Tetragonal LaRh2B2N from first principles

LaRh2B2N was built from LaIr2B2N (I4/mmm; itself a constructed crystal) by replacing Ir by Rh.

Our DFT code relaxed the cell in r2SCAN, with our DFT code's soft PAW datasets, plane waves to 500 eV, Gaussian smearing of 0.1 eV. A copy was also relaxed with PBEsol (our DFT code).

Computing times, on virtual CPUs of a shared Intel Xeon server
Method | k-points | One run
r2SCAN (our DFT code) | 10×10×10 | 60 s on 1 CPU
PBEsol (our DFT code) | 10×10×10 | 41 s on 1 CPU
LAK (VASP) | 10×10×10 | not given
r2SCAN-L (VASP) | 10×10×10 | not given
HSE06 (our DFT code) | 8×8×8 | 72 s on 4 CPUs
PBEsol+DMFT (w2dynamics) | 10×10×10 | not given
One run is the wall time to compute the 6-atom cell from scratch, at fixed geometry with those k-points, plus any analysis of its bands, orbitals and charges, which differs between methods. DMFT's k-points and times are for primitive cells, which can have fewer atoms, and one run covers its bands and all the iterations of its loop.

The plasma energy is the unscreened one, from the bands' slopes on the Fermi surface, which was sampled on a fine grid of its own, and not on the k-mesh. It is not the plasmon's energy, which is shifted by transitions between bands. Among metals that have been measured, Drude fits to optical data mostly come within 10% of such values for simple and noble metals. They are up to about 40% lower for transition metals and their compounds, and lower still for strongly correlated ones. The mean over directions is a root mean square. The resistivity is only the part that phonons cause in a perfect, ordered crystal, by the Boltzmann equation with harmonic phonons and no thermal expansion. In tests, half of 74 compounds measured 1.1 to 2 times r2SCAN's value, or 1.2 to 2.1 times PBEsol's, in part from their defects. A quarter measured more, carbides often several times as much, and a few about a third less than was computed. The mean over directions is the inverse of the mean conductivity, and is near a polycrystal's value.

Formation energy (eV/atom): r2SCAN gives −1.058, PBEsol gives −1.019
Volume per atom (Å³): r2SCAN gives 12.58, PBEsol gives 12.33
Resistivity from phonons at 300 K (mean over directions), in μΩ cm: r2SCAN gives 10.6, PBEsol gives 10.2
Drude plasma energy (mean over directions), in eV: r2SCAN gives 4.30, PBEsol gives 4.34

It has no band gap in r2SCAN. It has none in HSE06 either. Dynamical mean-field theory (PBEsol+DMFT in w2dynamics; U = 4.5 eV and J = 0.67 eV on Rh d; a static U of 6 eV on N p; no 4f states) describes the paramagnet at 600 K. Such results depend on U and J, and some true Mott insulators stay metals. The paramagnet is a Fermi liquid. It has a mass enhancement of 1.0 and no large unscreened d moment.

At 0 K, r2SCAN finds no imaginary vibration in a supercell of 384 atoms.

The crystal is tetragonal (I4/mmm). Its primitive cell in extended XYZ format, in Å:
6
Lattice="-3.9036 0 0 0 3.9036 0 1.9518 -1.9518 -4.9552" pbc="T T T"
B -1.952 1.952 -1.455
B 0 0 -3.5
N -1.952 1.952 0
La 0 0 0
Rh -1.952 0 -2.478
Rh 0 1.952 -2.478